Relaxed structures: Cr(110) on BeO(10−10) (wurtzite structure)

The metal film is strained to fit the substrate, and the learned potential PET-MAD placed it. DFT then relaxed the substrate's upper half and the film's two nearest planes, with the rest of the film rigid.

The substrate's slab alone (40 Be and 40 O atoms), relaxed in r2SCAN+rVV10:
80
Lattice="2.6867 4.3624 0 -10.7467 4.3624 0 0 0 26.7966" pbc="T T F"
O -2.688 2.053 5.5
O -0.001 2.053 5.5
O -8.061 6.415 5.5
O -5.374 6.415 5.5
O -2.688 6.415 5.5
Be -8.06 3.52 5.75
Be -5.374 3.52 5.75
Be -2.687 3.52 5.75
Be -0.001 3.52 5.75
Be -8.06 7.883 5.75
Be -1.344 1.495 6.079
Be -9.404 5.857 6.079
Be -6.717 5.857 6.079
Be -4.031 5.857 6.079
Be -1.344 5.857 6.079
O -9.404 4.211 6.15
O -6.718 4.211 6.15
O -4.031 4.211 6.15
O -1.344 4.211 6.15
O 1.342 4.211 6.15
O -4.03 1.653 7.819
O -1.343 1.653 7.819
Be -9.404 4.408 7.84
Be -6.717 4.408 7.84
Be -4.03 4.408 7.84
Be -1.344 4.408 7.84
Be 1.343 4.408 7.84
O -9.403 6.016 7.819
O -6.717 6.016 7.819
O -4.03 6.016 7.819
Be -5.373 2.186 8.544
Be -2.687 2.186 8.544
Be 0 2.186 8.544
O -8.06 3.834 8.544
O -5.373 3.834 8.544
O -2.687 3.834 8.544
O 0 3.834 8.544
Be -8.06 6.549 8.544
Be -5.373 6.549 8.544
O -8.06 8.196 8.544
Be -0.003 0.004 10.136
O -2.689 1.651 10.136
O -0.003 1.651 10.136
Be -8.063 4.367 10.136
Be -5.376 4.367 10.136
Be -2.689 4.367 10.136
Be -0.003 4.367 10.136
O -8.063 6.013 10.136
O -5.376 6.013 10.136
O -2.689 6.013 10.136
Be -4.033 2.225 10.828
Be -1.346 2.225 10.828
Be 1.34 2.225 10.828
O -9.406 3.831 10.846
O -6.719 3.831 10.846
O -4.033 3.831 10.846
O -1.346 3.831 10.846
O 1.341 3.831 10.846
Be -6.72 6.587 10.828
Be -4.033 6.587 10.828
O -4.034 2.026 12.523
O -1.347 2.026 12.523
O -9.407 6.389 12.523
O -6.72 6.389 12.523
O -4.034 6.389 12.523
Be -6.721 3.671 12.601
Be -4.034 3.671 12.601
Be -1.347 3.671 12.601
Be 1.34 3.671 12.601
Be -6.721 8.033 12.601
Be -2.69 1.335 12.916
Be -0.004 1.335 12.916
Be -8.064 5.698 12.916
Be -5.377 5.698 12.916
Be -2.69 5.698 12.916
O -8.064 4.232 13.167
O -5.377 4.232 13.167
O -2.69 4.232 13.167
O -0.004 4.232 13.167
O -8.064 8.594 13.167

The strained film alone (40 Cr atoms), relaxed in r2SCAN+rVV10:
40
Lattice="2.6867 4.3624 0 -10.7467 4.3624 0 0 0 26.7966" pbc="T T F"
Cr -0.639 1.422 15.199
Cr -3.057 1.858 15.199
Cr -5.475 2.295 15.199
Cr 0.705 3.603 15.199
Cr -1.713 4.04 15.199
Cr -4.131 4.476 15.199
Cr -6.549 4.912 15.199
Cr -8.967 5.348 15.199
Cr -5.206 7.093 15.199
Cr -7.624 7.53 15.199
Cr -0.101 0.114 17.3
Cr 1.242 2.295 17.3
Cr -1.176 2.731 17.3
Cr -3.594 3.167 17.3
Cr -6.012 3.604 17.3
Cr -8.43 4.04 17.3
Cr 0.167 4.912 17.3
Cr -2.251 5.348 17.3
Cr -4.669 5.785 17.3
Cr -7.087 6.221 17.3
Cr -0.639 1.422 19.401
Cr -3.057 1.859 19.401
Cr -5.475 2.295 19.401
Cr 0.705 3.604 19.401
Cr -1.713 4.04 19.401
Cr -4.131 4.476 19.401
Cr -6.549 4.912 19.401
Cr -8.967 5.348 19.401
Cr -5.206 7.093 19.401
Cr -7.624 7.53 19.401
Cr -0.101 0.114 21.483
Cr 1.242 2.295 21.483
Cr -1.176 2.731 21.483
Cr -3.594 3.167 21.483
Cr -6.012 3.604 21.483
Cr -8.43 4.04 21.483
Cr 0.167 4.912 21.483
Cr -2.251 5.348 21.483
Cr -4.669 5.785 21.483
Cr -7.087 6.221 21.483
